Relaxed structures from a DFT study of P on Ru's site at the basal ⟨a⟩ edge dislocation in Ru (P63/mmc)

They can include metastable forms and reference structures, such as a clean host or a free molecule. Learned potentials proposed many of the starting structures, and made any amorphous part.

The defect in the dipole's cell (PRu743), relaxed in PBEsol with the first 500 atoms held:
744
Lattice="41.8698 0 0 0.0729 25.5336 2.3305 0 0 9.3219" pbc="T T T"
Ru 9.901 5.577 0.554
Ru 4.471 1.298 0.74
Ru 15.733 1.311 0.733
Ru 7.262 1.406 0.698
Ru 10.095 1.443 0.69
Ru 12.938 1.419 0.696
Ru 4.173 5.471 0.749
Ru 16.022 5.474 0.738
Ru 7.103 5.578 0.681
Ru 13.245 5.621 0.669
Ru 35.215 0.752 0.82
Ru 37.989 0.869 0.803
Ru 40.768 1.008 0.784
Ru 1.676 1.15 0.764
Ru 18.534 1.159 0.763
Ru 29.698 4.915 0.788
Ru 32.416 4.92 0.789
Ru 26.981 4.971 0.786
Ru 35.134 4.976 0.785
Ru 24.264 5.072 0.781
Ru 37.849 5.077 0.781
Ru 21.541 5.201 0.775
Ru 40.57 5.202 0.775
Ru 1.43 5.335 0.768
Ru 18.815 5.339 0.767
Ru 8.628 3.496 1.405
Ru 11.547 3.532 1.365
Ru 0.19 3.17 1.537
Ru 20.036 3.173 1.536
Ru 2.963 3.311 1.514
Ru 17.249 3.324 1.504
Ru 5.788 3.47 1.456
Ru 14.428 3.473 1.461
Ru 31.063 7.032 1.546
Ru 25.691 7.139 1.548
Ru 28.376 7.061 1.546
Ru 33.751 7.065 1.547
Ru 36.436 7.144 1.549
Ru 36.339 11.405 1.531
Ru 38.963 11.541 1.546
Ru 38.817 15.85 1.534
Ru 31.051 2.791 1.58
Ru 33.801 2.825 1.576
Ru 25.554 2.906 1.566
Ru 36.548 2.911 1.566
Ru 22.799 3.031 1.552
Ru 39.3 3.033 1.553
Ru 23.013 7.254 1.551
Ru 39.115 7.257 1.551
Ru 20.35 7.39 1.56
Ru 41.782 7.389 1.557
Ru 2.553 7.53 1.575
Ru 17.712 7.539 1.58
Ru 5.15 7.698 1.622
Ru 15.136 7.723 1.636
Ru 41.578 11.687 1.561
Ru 2.316 11.837 1.58
Ru 17.971 11.848 1.583
Ru 4.92 11.984 1.602
Ru 15.368 11.998 1.605
Ru 7.533 12.089 1.621
Ru 10.146 12.115 1.636
Ru 12.755 12.094 1.623
Ru 41.43 16 1.55
Ru 2.19 16.139 1.56
Ru 4.835 16.262 1.568
Ru 7.493 16.35 1.574
Ru 15.468 16.273 1.569
Ru 10.153 16.38 1.577
Ru 12.812 16.356 1.575
Ru 7.663 7.888 1.708
Ru 12.62 7.874 1.74
Ru 10.159 7.818 1.769
Ru 11.422 5.6 2.842
Ru 8.68 5.588 2.918
Ru 8.665 1.425 3.028
Ru 11.523 1.447 3.008
Ru 14.332 1.374 3.049
Ru 5.598 5.536 3.048
Ru 36.601 0.806 3.144
Ru 39.378 0.937 3.123
Ru 0.287 1.079 3.105
Ru 19.927 1.083 3.104
Ru 3.072 1.224 3.084
Ru 17.135 1.235 3.081
Ru 5.876 1.366 3.051
Ru 28.34 4.937 3.118
Ru 31.057 4.91 3.119
Ru 33.775 4.941 3.117
Ru 25.622 5.018 3.114
Ru 36.492 5.023 3.114
Ru 22.904 5.135 3.109
Ru 39.209 5.138 3.109
Ru 0.062 5.268 3.103
Ru 20.179 5.269 3.102
Ru 2.804 5.402 3.094
Ru 17.424 5.408 3.087
Ru 14.637 5.551 3.055
Ru 33.728 9.185 3.083
Ru 36.386 9.271 3.089
Ru 39.031 9.393 3.096
Ru 20.483 9.535 3.108
Ru 41.662 9.532 3.106
Ru 2.405 9.682 3.123
Ru 17.877 9.694 3.126
Ru 38.906 13.695 3.076
Ru 41.514 13.845 3.095
Ru 2.259 13.991 3.11
Ru 4.883 14.128 3.126
Ru 15.413 14.139 3.127
Ru 7.516 14.218 3.138
Ru 12.781 14.225 3.141
Ru 10.149 14.255 3.145
Ru 38.666 18.003 3.083
Ru 41.309 18.143 3.099
Ru 2.106 18.274 3.105
Ru 4.784 18.389 3.108
Ru 15.529 18.399 3.109
Ru 7.47 18.469 3.11
Ru 10.157 18.503 3.111
Ru 12.845 18.476 3.11
Ru 38.25 22.219 3.148
Ru 41.029 22.362 3.119
Ru 1.918 22.499 3.104
Ru 4.67 22.621 3.091
Ru 15.664 22.633 3.09
Ru 7.418 22.709 3.08
Ru 10.166 22.745 3.076
Ru 12.916 22.717 3.08
Ru 33.83 0.711 3.159
Ru 4.992 9.849 3.151
Ru 15.295 9.866 3.158
Ru 7.577 9.971 3.202
Ru 10.145 9.992 3.228
Ru 12.716 9.982 3.209
Ru 10.095 3.496 3.707
Ru 12.965 3.523 3.729
Ru 4.374 3.387 3.818
Ru 15.847 3.402 3.819
Ru 7.219 3.535 3.766
Ru 6.004 24.78 3.836
Ru 14.339 24.794 3.835
Ru 8.776 24.852 3.818
Ru 11.563 24.857 3.816
Ru 29.679 2.797 3.911
Ru 32.426 2.8 3.909
Ru 35.174 2.863 3.902
Ru 24.178 2.965 3.89
Ru 37.924 2.969 3.89
Ru 21.42 3.101 3.875
Ru 40.679 3.101 3.876
Ru 1.574 3.241 3.858
Ru 18.645 3.248 3.851
Ru 29.719 7.038 3.877
Ru 32.407 7.041 3.877
Ru 27.032 7.095 3.877
Ru 35.094 7.098 3.878
Ru 24.351 7.192 3.88
Ru 37.776 7.198 3.88
Ru 21.679 7.32 3.885
Ru 40.451 7.322 3.884
Ru 1.236 7.458 3.894
Ru 19.028 7.463 3.896
Ru 3.858 7.61 3.922
Ru 16.419 7.627 3.931
Ru 37.652 11.47 3.869
Ru 40.271 11.614 3.884
Ru 1.012 11.762 3.901
Ru 3.618 11.914 3.922
Ru 16.671 11.926 3.925
Ru 6.225 12.043 3.942
Ru 14.065 12.057 3.946
Ru 40.121 15.926 3.873
Ru 0.873 16.07 3.886
Ru 3.511 16.205 3.895
Ru 6.163 16.311 3.901
Ru 14.141 16.321 3.902
Ru 8.823 16.374 3.906
Ru 11.482 16.376 3.906
Ru 39.795 20.197 3.889
Ru 0.649 20.329 3.881
Ru 3.369 20.455 3.876
Ru 16.955 20.466 3.876
Ru 6.086 20.557 3.871
Ru 8.803 20.618 3.868
Ru 11.521 20.618 3.868
Ru 14.239 20.567 3.871
Ru 36.747 24.236 3.919
Ru 39.541 24.381 3.892
Ru 0.451 24.524 3.873
Ru 3.228 24.663 3.855
Ru 17.116 24.674 3.852
Ru 6.408 7.809 3.983
Ru 13.884 7.835 4.021
Ru 8.841 12.116 3.961
Ru 11.449 12.112 3.962
Ru 8.9 7.882 4.086
Ru 11.399 7.853 4.086
Ru 10.269 5.571 5.209
Ru 13.051 5.58 5.301
Ru 40.768 1.008 5.445
Ru 1.677 1.151 5.426
Ru 18.533 1.158 5.423
Ru 4.471 1.296 5.399
Ru 15.732 1.314 5.398
Ru 7.263 1.408 5.362
Ru 10.099 1.441 5.35
Ru 12.938 1.415 5.354
Ru 29.699 4.918 5.45
Ru 32.417 4.917 5.449
Ru 26.981 4.971 5.446
Ru 35.133 4.976 5.447
Ru 24.264 5.072 5.442
Ru 37.85 5.078 5.442
Ru 21.542 5.2 5.436
Ru 40.57 5.203 5.437
Ru 1.424 5.335 5.429
Ru 18.805 5.34 5.428
Ru 4.2 5.466 5.408
Ru 16.055 5.485 5.403
Ru 6.974 5.611 5.356
Ru 35.058 9.222 5.416
Ru 37.711 9.328 5.423
Ru 40.349 9.462 5.431
Ru 1.101 9.605 5.444
Ru 19.177 9.613 5.447
Ru 37.604 13.618 5.395
Ru 40.21 13.77 5.416
Ru 0.951 13.918 5.433
Ru 3.57 14.062 5.449
Ru 39.986 18.074 5.423
Ru 0.77 18.21 5.434
Ru 3.444 18.335 5.437
Ru 6.126 18.435 5.439
Ru 14.188 18.442 5.44
Ru 8.813 18.493 5.441
Ru 11.502 18.498 5.441
Ru 0.54 22.431 5.442
Ru 3.295 22.563 5.428
Ru 17.041 22.574 5.428
Ru 6.044 22.671 5.416
Ru 8.793 22.734 5.408
Ru 11.54 22.739 5.406
Ru 14.29 22.681 5.415
Ru 35.215 0.753 5.481
Ru 37.99 0.869 5.463
Ru 3.703 9.761 5.466
Ru 16.585 9.782 5.469
Ru 6.28 9.925 5.505
Ru 14.003 9.938 5.516
Ru 16.725 14.076 5.45
Ru 6.198 14.183 5.463
Ru 8.833 14.246 5.474
Ru 14.098 14.19 5.466
Ru 11.465 14.251 5.474
Ru 39.644 22.291 5.46
Ru 8.864 9.995 5.552
Ru 11.425 9.997 5.553
Ru 8.654 3.524 6.037
Ru 5.778 3.46 6.131
Ru 11.563 3.492 6.06
Ru 14.411 3.491 6.104
Ru 10.173 24.868 6.145
Ru 31.052 2.791 6.241
Ru 33.8 2.825 6.238
Ru 25.555 2.905 6.227
Ru 36.549 2.911 6.227
Ru 22.8 3.03 6.213
Ru 39.301 3.033 6.214
Ru 0.189 3.17 6.199
Ru 20.034 3.174 6.195
Ru 2.968 3.313 6.171
Ru 17.253 3.323 6.17
Ru 31.063 7.032 6.207
Ru 25.691 7.139 6.209
Ru 28.375 7.061 6.207
Ru 33.75 7.065 6.208
Ru 36.436 7.144 6.209
Ru 23.013 7.254 6.212
Ru 39.115 7.258 6.212
Ru 20.35 7.39 6.219
Ru 41.782 7.389 6.219
Ru 2.556 7.528 6.234
Ru 17.717 7.541 6.242
Ru 36.338 11.404 6.192
Ru 38.963 11.541 6.207
Ru 41.578 11.687 6.222
Ru 2.316 11.837 6.241
Ru 17.971 11.849 6.244
Ru 38.818 15.85 6.194
Ru 41.43 15.999 6.211
Ru 2.19 16.139 6.221
Ru 4.835 16.262 6.229
Ru 7.493 16.349 6.235
Ru 15.468 16.273 6.23
Ru 10.152 16.38 6.238
Ru 12.812 16.356 6.235
Ru 38.414 20.13 6.224
Ru 41.158 20.264 6.215
Ru 2.01 20.394 6.209
Ru 4.727 20.509 6.204
Ru 15.597 20.52 6.204
Ru 7.445 20.594 6.2
Ru 10.162 20.626 6.198
Ru 12.879 20.6 6.2
Ru 38.146 24.308 6.234
Ru 40.931 24.453 6.213
Ru 1.84 24.595 6.194
Ru 18.507 24.604 6.193
Ru 4.617 24.726 6.174
Ru 15.727 24.736 6.174
Ru 7.388 24.823 6.159
Ru 12.949 24.831 6.153
Ru 5.148 7.696 6.282
Ru 15.139 7.734 6.302
Ru 4.92 11.984 6.263
Ru 15.369 11.998 6.266
Ru 7.533 12.088 6.28
Ru 10.145 12.115 6.297
Ru 12.755 12.094 6.286
Ru 10.139 7.82 6.431
Ru 7.669 7.877 6.381
Ru 12.633 7.89 6.387
Ru 8.727 5.606 7.514
Ru 11.46 5.591 7.553
Ru 3.073 1.223 7.745
Ru 17.135 1.237 7.741
Ru 5.872 1.363 7.715
Ru 8.673 1.441 7.674
Ru 11.529 1.432 7.689
Ru 14.325 1.382 7.705
Ru 5.578 5.539 7.727
Ru 14.614 5.551 7.693
Ru 33.728 9.184 7.744
Ru 38.906 13.695 7.737
Ru 38.669 18.001 7.742
Ru 7.418 22.709 7.742
Ru 10.167 22.744 7.737
Ru 12.915 22.716 7.74
Ru 33.826 0.711 7.824
Ru 36.601 0.808 7.803
Ru 39.378 0.937 7.785
Ru 0.286 1.079 7.766
Ru 19.926 1.083 7.765
Ru 28.34 4.937 7.779
Ru 31.057 4.91 7.78
Ru 33.775 4.941 7.779
Ru 25.622 5.018 7.775
Ru 36.492 5.023 7.775
Ru 22.904 5.135 7.77
Ru 39.209 5.138 7.77
Ru 0.06 5.268 7.764
Ru 20.178 5.269 7.763
Ru 2.807 5.401 7.752
Ru 17.427 5.41 7.752
Ru 36.386 9.271 7.75
Ru 39.031 9.393 7.757
Ru 20.483 9.535 7.768
Ru 41.662 9.532 7.768
Ru 2.405 9.682 7.783
Ru 17.878 9.694 7.788
Ru 4.992 9.846 7.812
Ru 15.296 9.871 7.82
Ru 41.515 13.844 7.756
Ru 2.259 13.991 7.771
Ru 4.883 14.127 7.786
Ru 15.413 14.14 7.789
Ru 7.516 14.219 7.8
Ru 12.781 14.225 7.801
Ru 10.149 14.255 7.806
Ru 41.309 18.143 7.761
Ru 2.105 18.275 7.767
Ru 4.785 18.389 7.769
Ru 15.53 18.399 7.77
Ru 7.469 18.47 7.771
Ru 10.158 18.503 7.772
Ru 12.845 18.476 7.771
Ru 38.255 22.221 7.804
Ru 41.028 22.362 7.781
Ru 1.919 22.499 7.765
Ru 4.671 22.622 7.751
Ru 15.664 22.633 7.752
Ru 7.572 9.978 7.861
Ru 10.147 9.992 7.889
Ru 12.711 9.979 7.872
Ru 7.233 3.523 8.403
Ru 10.09 3.501 8.373
Ru 12.978 3.547 8.415
Ru 21.419 3.101 8.536
Ru 40.678 3.101 8.538
Ru 1.576 3.241 8.517
Ru 18.647 3.249 8.515
Ru 4.365 3.387 8.488
Ru 15.836 3.402 8.469
Ru 29.719 7.039 8.538
Ru 32.407 7.04 8.538
Ru 27.032 7.094 8.539
Ru 35.094 7.1 8.539
Ru 24.351 7.193 8.541
Ru 37.776 7.197 8.541
Ru 21.679 7.32 8.545
Ru 40.451 7.322 8.545
Ru 37.652 11.469 8.53
Ru 40.271 11.614 8.545
Ru 40.12 15.926 8.534
Ru 0.873 16.071 8.547
Ru 39.789 20.197 8.549
Ru 0.649 20.33 8.542
Ru 3.37 20.455 8.537
Ru 16.956 20.466 8.537
Ru 6.086 20.557 8.532
Ru 8.803 20.615 8.529
Ru 11.521 20.622 8.529
Ru 14.238 20.566 8.532
Ru 0.45 24.524 8.534
Ru 3.229 24.663 8.515
Ru 17.116 24.675 8.513
Ru 6.003 24.781 8.498
Ru 8.778 24.85 8.479
Ru 14.338 24.793 8.495
Ru 11.565 24.858 8.479
Ru 29.678 2.797 8.571
Ru 32.425 2.8 8.572
Ru 35.175 2.863 8.563
Ru 24.178 2.964 8.551
Ru 37.923 2.969 8.551
Ru 1.237 7.458 8.554
Ru 19.03 7.463 8.559
Ru 3.858 7.607 8.583
Ru 16.42 7.631 8.595
Ru 1.012 11.762 8.562
Ru 3.618 11.912 8.583
Ru 16.671 11.928 8.587
Ru 6.224 12.047 8.604
Ru 8.841 12.112 8.62
Ru 11.449 12.118 8.625
Ru 14.064 12.053 8.607
Ru 3.511 16.204 8.556
Ru 6.163 16.312 8.562
Ru 14.141 16.32 8.564
Ru 8.823 16.373 8.567
Ru 11.483 16.377 8.567
Ru 36.747 24.234 8.578
Ru 39.541 24.382 8.554
Ru 6.411 7.811 8.66
Ru 13.888 7.837 8.66
Ru 8.905 7.877 8.739
Ru 11.405 7.865 8.753
Ru 35.058 9.221 10.077
Ru 37.71 9.328 10.084
Ru 40.349 9.461 10.092
Ru 1.102 9.605 10.105
Ru 19.177 9.613 10.107
Ru 3.701 9.763 10.126
Ru 16.581 9.779 10.133
Ru 37.604 13.62 10.057
Ru 40.21 13.77 10.077
Ru 0.951 13.918 10.094
Ru 3.57 14.063 10.11
Ru 16.725 14.075 10.112
Ru 6.198 14.181 10.124
Ru 8.833 14.248 10.134
Ru 11.465 14.249 10.136
Ru 14.098 14.192 10.126
Ru 39.985 18.074 10.086
Ru 0.77 18.21 10.094
Ru 3.444 18.335 10.098
Ru 6.126 18.434 10.101
Ru 14.188 18.444 10.101
Ru 8.813 18.495 10.102
Ru 11.502 18.497 10.102
Ru 39.642 22.291 10.123
Ru 0.54 22.431 10.102
Ru 3.295 22.563 10.089
Ru 17.041 22.575 10.089
Ru 6.044 22.671 10.077
Ru 8.793 22.735 10.068
Ru 11.541 22.739 10.069
Ru 14.289 22.68 10.076
Ru 6.283 9.923 10.167
Ru 14.004 9.938 10.177
Ru 8.863 10.001 10.21
Ru 11.424 9.991 10.218
Ru 4.617 24.724 10.837
Ru 15.725 24.739 10.833
Ru 7.392 24.823 10.816
Ru 12.953 24.833 10.817
Ru 10.167 24.869 10.807
Ru 38.411 20.131 10.888
Ru 41.159 20.264 10.876
Ru 2.01 20.394 10.87
Ru 4.728 20.509 10.865
Ru 15.597 20.52 10.865
Ru 7.445 20.593 10.861
Ru 10.162 20.626 10.859
Ru 12.88 20.6 10.861
Ru 38.145 24.309 10.896
Ru 40.932 24.453 10.874
Ru 1.84 24.595 10.855
Ru 18.506 24.604 10.854
Ru 26.883 0.741 0.823
Ru 29.655 0.673 0.839
Ru 32.441 0.686 0.838
Ru 24.105 0.859 0.805
Ru 21.322 1.007 0.786
Ru 28.489 15.522 1.436
Ru 33.63 15.564 1.45
Ru 28.438 11.302 1.514
Ru 31.071 11.281 1.508
Ru 33.704 11.317 1.516
Ru 25.806 11.393 1.529
Ru 23.185 11.531 1.546
Ru 25.937 15.65 1.504
Ru 36.218 15.692 1.5
Ru 23.355 15.846 1.534
Ru 28.304 2.817 1.578
Ru 20.575 11.691 1.564
Ru 20.743 16.006 1.555
Ru 18.114 16.15 1.562
Ru 31.035 17.713 2.849
Ru 28.503 17.684 2.869
Ru 33.527 17.662 2.933
Ru 28.461 13.434 3.028
Ru 31.068 13.424 3.011
Ru 33.682 13.451 3.031
Ru 36.06 17.839 3.032
Ru 25.494 0.797 3.143
Ru 22.715 0.933 3.126
Ru 28.408 9.179 3.082
Ru 31.069 9.154 3.078
Ru 25.753 9.258 3.088
Ru 23.108 9.387 3.096
Ru 25.847 13.52 3.057
Ru 36.298 13.552 3.052
Ru 23.246 13.685 3.075
Ru 20.645 13.848 3.097
Ru 18.034 14.001 3.113
Ru 26.019 17.763 3.114
Ru 23.493 17.991 3.091
Ru 20.87 18.147 3.108
Ru 18.211 18.286 3.109
Ru 21.193 22.363 3.127
Ru 18.421 22.508 3.106
Ru 28.273 0.702 3.165
Ru 31.047 0.669 3.172
Ru 26.828 22.02 3.213
Ru 35.444 22.075 3.184
Ru 23.976 22.209 3.152
Ru 29.674 22.049 3.261
Ru 32.575 22.011 3.272
Ru 29.781 15.553 3.741
Ru 29.756 11.284 3.84
Ru 32.386 11.292 3.84
Ru 27.122 11.352 3.85
Ru 32.342 15.545 3.753
Ru 27.21 15.584 3.8
Ru 34.931 15.613 3.807
Ru 37.513 15.773 3.849
Ru 26.93 2.855 3.903
Ru 35.022 11.353 3.853
Ru 24.492 11.457 3.872
Ru 21.878 11.611 3.887
Ru 19.272 11.77 3.904
Ru 24.621 15.74 3.864
Ru 22.041 15.922 3.88
Ru 19.426 16.078 3.891
Ru 16.792 16.216 3.897
Ru 25.168 20.052 3.925
Ru 37.02 20.064 3.907
Ru 22.422 20.198 3.898
Ru 19.681 20.339 3.886
Ru 25.497 24.216 3.923
Ru 22.691 24.375 3.899
Ru 19.902 24.528 3.873
Ru 34.242 19.927 3.958
Ru 28.283 24.114 3.966
Ru 31.129 24.096 3.966
Ru 33.958 24.128 3.954
Ru 28.239 19.963 4.065
Ru 30.988 19.962 4.102
Ru 29.778 17.704 5.185
Ru 32.293 17.654 5.21
Ru 29.769 13.427 5.343
Ru 32.375 13.422 5.35
Ru 27.32 17.686 5.291
Ru 34.793 17.732 5.324
Ru 21.321 1.008 5.447
Ru 27.08 9.215 5.414
Ru 29.738 9.162 5.409
Ru 32.398 9.162 5.41
Ru 24.429 9.323 5.423
Ru 21.794 9.459 5.432
Ru 27.151 13.475 5.372
Ru 34.994 13.494 5.372
Ru 24.548 13.609 5.401
Ru 21.948 13.768 5.42
Ru 19.341 13.926 5.437
Ru 24.812 17.904 5.393
Ru 37.356 17.923 5.394
Ru 22.197 18.074 5.435
Ru 19.546 18.219 5.438
Ru 16.871 18.346 5.44
Ru 19.803 22.437 5.446
Ru 26.881 0.74 5.485
Ru 29.657 0.677 5.502
Ru 32.442 0.684 5.5
Ru 24.108 0.861 5.468
Ru 34.012 22.004 5.547
Ru 25.387 22.129 5.508
Ru 36.848 22.145 5.498
Ru 22.583 22.287 5.475
Ru 28.267 22.021 5.599
Ru 31.149 22.045 5.602
Ru 28.501 15.544 6.089
Ru 31.066 15.546 6.077
Ru 33.634 15.566 6.106
Ru 28.303 2.819 6.238
Ru 28.441 11.312 6.171
Ru 31.071 11.282 6.168
Ru 33.705 11.319 6.176
Ru 25.806 11.395 6.192
Ru 23.185 11.537 6.209
Ru 20.575 11.691 6.226
Ru 25.926 15.663 6.173
Ru 36.223 15.688 6.163
Ru 23.346 15.843 6.206
Ru 20.74 16.004 6.216
Ru 18.113 16.15 6.225
Ru 23.809 20.125 6.245
Ru 21.046 20.268 6.223
Ru 18.319 20.404 6.212
Ru 24.091 24.298 6.241
Ru 21.295 24.454 6.216
Ru 26.601 19.983 6.269
Ru 35.627 19.996 6.266
Ru 29.708 24.086 6.313
Ru 32.56 24.112 6.289
Ru 26.891 24.163 6.273
Ru 35.347 24.17 6.266
Ru 32.582 19.948 6.386
Ru 29.856 19.938 6.467
Ru 28.64 17.673 7.468
Ru 31.067 17.73 7.538
Ru 33.553 17.646 7.607
Ru 28.409 9.178 7.742
Ru 31.067 9.157 7.739
Ru 25.752 9.264 7.749
Ru 28.466 13.434 7.689
Ru 31.071 13.424 7.675
Ru 33.685 13.448 7.692
Ru 25.857 13.543 7.719
Ru 36.299 13.551 7.714
Ru 23.254 13.69 7.742
Ru 26.119 17.832 7.712
Ru 36.064 17.835 7.698
Ru 28.268 0.699 7.824
Ru 31.052 0.665 7.832
Ru 25.497 0.794 7.81
Ru 22.716 0.931 7.787
Ru 23.11 9.388 7.758
Ru 20.648 13.849 7.759
Ru 18.035 14.003 7.774
Ru 23.524 17.998 7.765
Ru 20.88 18.148 7.766
Ru 18.211 18.285 7.771
Ru 23.98 22.208 7.824
Ru 21.189 22.364 7.786
Ru 18.422 22.507 7.768
Ru 32.6 22.038 7.907
Ru 26.814 22.059 7.866
Ru 35.435 22.065 7.858
Ru 29.668 21.986 7.96
Ru 29.791 15.547 8.402
Ru 32.35 15.535 8.422
Ru 27.123 11.345 8.51
Ru 29.755 11.297 8.497
Ru 32.387 11.291 8.502
Ru 35.022 11.355 8.514
Ru 24.497 11.47 8.529
Ru 21.88 11.614 8.547
Ru 27.229 15.608 8.478
Ru 34.93 15.614 8.47
Ru 24.651 15.763 8.518
Ru 37.516 15.771 8.512
Ru 22.052 15.927 8.54
Ru 19.684 20.337 8.547
Ru 19.902 24.529 8.535
Ru 26.93 2.857 8.564
Ru 19.273 11.77 8.565
Ru 19.432 16.078 8.551
Ru 16.794 16.217 8.559
Ru 27.963 19.848 8.648
Ru 34.119 19.96 8.628
Ru 25.211 20.064 8.591
Ru 37.048 20.06 8.567
Ru 22.413 20.198 8.559
Ru 28.289 24.116 8.625
Ru 31.124 24.085 8.626
Ru 33.96 24.131 8.618
Ru 25.495 24.214 8.594
Ru 22.691 24.375 8.557
Ru 31.335 19.962 8.755
Ru 29.678 17.699 9.844
Ru 32.253 17.659 9.878
P 27.288 17.757 9.925
Ru 29.767 13.411 10.009
Ru 32.374 13.426 10.014
Ru 27.154 13.483 10.031
Ru 34.993 13.49 10.034
Ru 34.779 17.734 9.975
Ru 27.079 9.226 10.074
Ru 29.738 9.16 10.069
Ru 32.398 9.164 10.072
Ru 24.428 9.321 10.082
Ru 21.793 9.46 10.093
Ru 24.549 13.606 10.059
Ru 21.949 13.769 10.079
Ru 19.343 13.928 10.097
Ru 24.881 17.92 10.068
Ru 37.354 17.926 10.055
Ru 22.219 18.075 10.085
Ru 19.553 18.218 10.1
Ru 16.871 18.346 10.101
Ru 22.578 22.286 10.13
Ru 19.808 22.436 10.109
Ru 28.25 21.972 10.223
Ru 33.999 22.016 10.23
Ru 25.419 22.118 10.19
Ru 36.854 22.145 10.152
Ru 31.149 22.03 10.265
Ru 31.044 15.557 10.729
Ru 35.637 19.995 10.91
Ru 23.803 20.122 10.898
Ru 21.054 20.265 10.884
Ru 18.319 20.404 10.871
Ru 26.907 24.147 10.94
Ru 29.695 24.096 10.948
Ru 35.35 24.173 10.925
Ru 24.093 24.292 10.9
Ru 21.297 24.454 10.877
Ru 26.686 19.896 10.981
Ru 32.552 24.095 10.963
Ru 29.799 19.947 11.102
Ru 32.566 19.929 11.097
